Relaxed structures: Pm-3m CoGa(110) on F-43m GaN(110)

4 cells of CoGa(110) on 3 of GaN(110), with [001] along [1-1-2]; the film is strained by −2.9% and −2.9% in the plane and +2.3% along its normal. The learned potential PET-MAD placed the film on the substrate, for up to three pairs of terminations. DFT then relaxed up to 6 Å on each side of the interface, with the rest of the substrate held and the rest of the film rigid, and the same atoms of each slab alone.

The interface (24 Co, 60 Ga and 36 N atoms), relaxed in r2SCAN+rVV10:
120
Lattice="3.1795 4.4965 0 -6.359 4.4965 0 0 0 43.2" pbc="T T F"
N -3.177 3.362 6.585
N 0.003 3.362 6.585
N -3.177 7.858 6.585
Ga -1.588 2.466 6.813
Ga 1.592 2.466 6.813
Ga -1.588 6.962 6.813
Ga 0.002 0.015 8.143
Ga -3.177 4.512 8.143
Ga 0.002 4.512 8.143
N -4.768 5.612 8.183
N -1.588 5.612 8.183
N 1.591 5.612 8.183
Ga -1.589 2.258 9.795
Ga 1.591 2.258 9.795
N -3.179 3.382 9.768
N 0.001 3.382 9.768
Ga -1.589 6.754 9.795
N -3.179 7.878 9.768
Ga 0 0 11.361
N -1.59 1.124 11.361
Ga -3.179 4.497 11.361
Ga 0 4.497 11.361
N -4.769 5.621 11.361
N -1.59 5.621 11.361
Ga -1.59 2.248 12.951
Ga 1.59 2.248 12.951
N -3.179 3.372 12.951
N 0 3.372 12.951
Ga -1.59 6.745 12.951
N -3.179 7.869 12.951
Ga 0 0 14.54
N -1.59 1.124 14.54
Ga -3.179 4.497 14.54
Ga 0 4.497 14.54
N -4.769 5.621 14.54
N -1.59 5.621 14.54
Ga -1.59 2.248 16.13
Ga 1.59 2.248 16.13
N -3.179 3.372 16.13
N 0 3.372 16.13
Ga -1.59 6.745 16.13
N -3.179 7.869 16.13
Ga 0 0 17.72
N -1.59 1.124 17.72
Ga -3.179 4.497 17.72
Ga 0 4.497 17.72
N -4.769 5.621 17.72
N -1.59 5.621 17.72
Ga -1.592 2.254 19.287
N -3.179 3.38 19.308
N 0.001 3.365 19.295
Ga -4.771 6.736 19.321
Ga -1.587 6.75 19.308
N -3.182 7.862 19.309
N 1.591 5.615 20.85
Ga -3.179 4.522 20.887
Ga 0.008 4.503 20.854
Ga 3.17 4.484 20.902
N -4.783 5.614 20.921
N -1.578 5.628 20.904
Ga -1.589 2.269 22.41
N 0.008 3.341 22.438
N -3.168 3.385 22.457
Ga -1.583 6.782 22.496
N -3.198 7.824 22.477
Ga -4.777 6.697 22.562
Ga -0.022 4.596 23.854
N 1.6 5.576 23.878
Ga -3.119 4.444 24.075
N -4.795 5.537 24.12
N -1.57 5.658 24.06
Ga -3.215 8.922 24.077
Ga -1.619 1.549 25.788
Co 0.843 1.423 26.11
Co -0.882 5.813 26.052
Ga -4.772 3.607 26.197
Ga 0.009 3.608 26.217
Ga -3.213 6 26.227
Co -2.451 3.698 26.318
Co 2.415 3.741 26.329
Ga 0.006 0.328 28.224
Ga -3.206 2.513 28.198
Co -0.819 2.53 28.242
Ga 1.569 2.54 28.234
Ga -1.59 4.801 28.229
Co 0.789 4.809 28.225
Co -3.983 4.789 28.319
Co -2.395 7.042 28.345
Ga -1.601 1.416 30.283
Co 0.781 1.423 30.298
Ga -4.775 3.669 30.311
Co -2.388 3.659 30.29
Ga -0.01 3.669 30.268
Co 2.371 3.671 30.293
Ga -3.189 5.91 30.314
Co -0.799 5.912 30.295
Co -0.804 2.542 32.323
Co -3.983 4.79 32.323
Co 0.786 4.79 32.323
Co -2.394 7.038 32.323
Ga -0.009 0.294 32.351
Ga -3.188 2.542 32.351
Ga 1.581 2.542 32.351
Ga -1.599 4.791 32.351
Co 0.786 1.417 34.343
Co -2.394 3.666 34.343
Co 2.375 3.666 34.343
Co -0.804 5.914 34.343
Ga -1.599 1.419 34.38
Ga -4.778 3.667 34.38
Ga -0.009 3.667 34.38
Ga -3.188 5.915 34.38
Co -0.802 2.543 36.297
Co -3.981 4.791 36.297
Co 0.788 4.791 36.297
Co -2.392 7.04 36.297
Ga -0.007 0.296 36.649
Ga -3.187 2.545 36.649
Ga 1.583 2.545 36.649
Ga -1.597 4.793 36.649

The strained slab of Pm-3m CoGa(110) alone (24 Co and 24 Ga atoms), relaxed in r2SCAN+rVV10:
48
Lattice="3.1795 4.4965 0 -6.359 4.4965 0 0 0 24" pbc="T T F"
Ga -1.598 1.415 6.646
Ga -4.778 3.663 6.646
Ga -0.009 3.663 6.645
Ga -3.188 5.911 6.645
Co 0.786 1.415 7.007
Co -2.393 3.663 7.007
Co 2.376 3.663 7.007
Co -0.804 5.911 7.007
Ga -0.009 0.291 8.927
Ga -3.189 2.539 8.927
Ga 1.581 2.539 8.927
Ga -1.599 4.787 8.927
Co -0.804 2.539 8.958
Co -3.984 4.787 8.957
Co 0.786 4.787 8.958
Co -2.394 7.035 8.957
Ga -1.599 1.414 10.959
Co 0.786 1.414 10.987
Ga -4.779 3.663 10.959
Co -2.394 3.663 10.987
Ga -0.009 3.663 10.959
Co 2.376 3.663 10.987
Ga -3.189 5.911 10.959
Co -0.804 5.911 10.987
Ga -0.009 0.29 13.03
Ga -3.188 2.538 13.03
Co -0.804 2.538 13.002
Ga 1.581 2.538 13.03
Co -3.984 4.786 13.002
Ga -1.599 4.787 13.03
Co 0.786 4.786 13.002
Co -2.394 7.035 13.002
Co 0.785 1.413 15.022
Co -2.394 3.662 15.022
Co 2.375 3.662 15.022
Co -0.804 5.91 15.022
Ga -1.599 1.415 15.06
Ga -4.778 3.663 15.06
Ga -0.009 3.663 15.06
Ga -3.189 5.911 15.06
Co -0.802 2.539 16.977
Co -3.981 4.787 16.977
Co 0.788 4.787 16.977
Co -2.392 7.036 16.977
Ga -0.007 0.292 17.328
Ga -3.187 2.541 17.328
Ga 1.582 2.541 17.328
Ga -1.597 4.789 17.328
